Relaxed point defects in ScSbK2Se4 (R-3m)

Each is one defect in a periodic cell, named by the atoms that it adds and removes. Nearby atoms may have rearranged, and its site needn't be the most stable one. Unless it was free, the lattice is the bulk crystal's, which may come from another functional.

One Sc vacancy (K16Sb8Sc7Se32), relaxed in r2SCAN+rVV10:
63
Lattice="2.0335 -10.5666 0 -6.1006 -24.6554 0 4.0671 -25.8295 -15.1907" pbc="T T T"
Sc -0.111 -47.022 -15.157
Sc 2.016 -43.405 -15.169
Sc 4.124 -32.829 -14.974
Se 4.169 -37.164 -14.273
Se 0.018 -44.594 -13.772
Se 2.128 -41.009 -13.8
Se 0.14 -51.748 -13.721
Se 1.993 -48.168 -13.666
Se 1.951 -34.032 -13.694
Se 4.006 -30.415 -13.717
Se -2.047 -47.881 -13.555
K -0.064 -49.361 -11.583
K 0.117 -42.258 -11.567
K 2.048 -38.72 -11.573
K 4.077 -28.035 -11.637
K 2.032 -24.602 -11.575
K -2.027 -45.594 -11.487
K -0.059 -35.233 -11.522
K 2.031 -31.684 -11.534
Se 2.036 -29.326 -9.274
Se 0.032 -25.841 -9.258
Se 2.041 -22.31 -9.257
Se -2.03 -43.358 -9.241
Se 0.001 -39.927 -9.24
Se -2.046 -36.418 -9.236
Se 0.016 -32.895 -9.232
Se 4.044 -25.827 -9.238
Sb -2.028 -41.103 -7.602
Sb -0.029 -37.573 -7.579
Sb -2.015 -34.047 -7.591
Sb 0 -30.511 -7.597
Sb 2.018 -27.01 -7.609
Sb 0.029 -23.484 -7.611
Sb 4.058 -23.483 -7.595
Sb 2.047 -19.955 -7.587
Se -0.007 -35.211 -5.959
Se -2.041 -31.7 -5.952
Se 0.042 -21.14 -5.953
Se -2.034 -38.689 -5.943
Se -4.085 -35.215 -5.946
Se -0.009 -28.204 -5.934
Se 2.035 -24.675 -5.946
Se 2.05 -17.683 -5.935
K 0.006 -25.859 -3.657
K -2.017 -22.287 -3.682
K 2.061 -15.397 -3.724
K -2.049 -36.348 -3.579
K -2.124 -29.369 -3.641
K 0.006 -18.866 -3.642
K 0.046 -11.806 -3.608
K -4.046 -33.002 -3.539
Se 2.077 -13.16 -1.602
Se -2.018 -27.019 -1.484
Se -2.091 -19.905 -1.489
Se 0.051 -16.558 -1.472
Se -2.07 -12.929 -1.499
Se -4.128 -30.632 -1.426
Se -3.945 -23.395 -1.449
Se 0.096 -9.77 -0.912
Sc 0.069 -14.134 -0.235
Sc -4.084 -28.105 -0.012
Sc -2.114 -24.677 -0.025
Sc -2.342 -10.579 -0.01
